Relaxed crystal structures

Fe6Zn (R-3m), relaxed in r2SCAN:
{"group": "R-3m", "cell": {"a": 2.568, "c": 45.271}, "sites": [["Fe", "6c", 0, 0, 0.1901], ["Fe", "6c", 0, 0, 0.2849], ["Fe", "6c", 0, 0, 0.4294], ["Zn", "3a", 0, 0, 0]]}

Fe6Zn (R-3), relaxed in r2SCAN:
{"group": "R-3", "cell": {"a": 10.796, "c": 2.475}, "sites": [["Zn", "3a", 0, 0, 0], ["Fe", "18f", 0.2846, 0.859, 0.01]]}

Fe6Zn (C2/m), relaxed in r2SCAN:
{"group": "C2/m", "cell": {"a": 8.602, "b": 4.074, "c": 4.787, "beta": 95.32}, "sites": [["Zn", "2a", 0, 0, 0], ["Fe", "4i", 0.2891, 0, 0.145], ["Fe", "4i", 0.5735, 0, 0.2909], ["Fe", "4i", 0.8538, 0, 0.4315]]}

Fe6Zn (Fmmm), relaxed in r2SCAN:
{"group": "Fmmm", "cell": {"a": 2.905, "b": 4.052, "c": 28.542}, "sites": [["Zn", "4a", 0, 0, 0], ["Fe", "8i", 0, 0, 0.4258], ["Fe", "8i", 0, 0, 0.1445], ["Fe", "8i", 0, 0, 0.2852]]}

Fe6Zn (I4/mmm), relaxed in r2SCAN:
{"group": "I4/mmm", "cell": {"a": 2.909, "c": 19.845}, "sites": [["Zn", "2a", 0, 0, 0], ["Fe", "4e", 0, 0, 0.4241], ["Fe", "4e", 0, 0, 0.1434], ["Fe", "4e", 0, 0, 0.2857]]}

Fe6Zn (C2/m), relaxed in r2SCAN:
{"group": "C2/m", "cell": {"a": 4.064, "b": 2.899, "c": 28.591, "beta": 90.45}, "sites": [["Zn", "4i", 0.2134, 0, 0.0395], ["Fe", "4i", 0.7266, 0, 0.1131], ["Fe", "4i", 0.2309, 0, 0.1834], ["Fe", "4i", 0.7355, 0, 0.2537], ["Fe", "4i", 0.2402, 0, 0.324], ["Fe", "4i", 0.7445, 0, 0.3944], ["Fe", "4i", 0.2482, 0, 0.4648]]}

Fe6Zn (R-3m), relaxed in r2SCAN:
{"group": "R-3m", "cell": {"a": 28.583, "c": 2.499}, "sites": [["Zn", "3a", 0, 0, 0], ["Zn", "18h", 0.0501, 0.9499, 0.6249], ["Fe", "18h", 0.0972, 0.9028, 0.3045], ["Fe", "18h", 0.1435, 0.8565, -0.0063], ["Fe", "18f", 0.1457, 0, 0], ["Fe", "18f", 0.2861, 0, 0], ["Fe", "18f", 0.4283, 0, 0], ["Fe", "36i", 0.2393, 0.1914, 0.3378]]}

Fe6Zn (P4/nmm), relaxed in r2SCAN:
{"group": "P4/nmm", "origin": 2, "cell": {"a": 2.877, "c": 20.37}, "sites": [["Zn", "2c", 0.25, 0.25, 0.0407], ["Fe", "2c", 0.25, 0.25, 0.8828], ["Fe", "2c", 0.25, 0.25, 0.1846], ["Fe", "2c", 0.25, 0.25, 0.7451], ["Fe", "2c", 0.25, 0.25, 0.3253], ["Fe", "2c", 0.25, 0.25, 0.605], ["Fe", "2c", 0.25, 0.25, 0.4649]]}
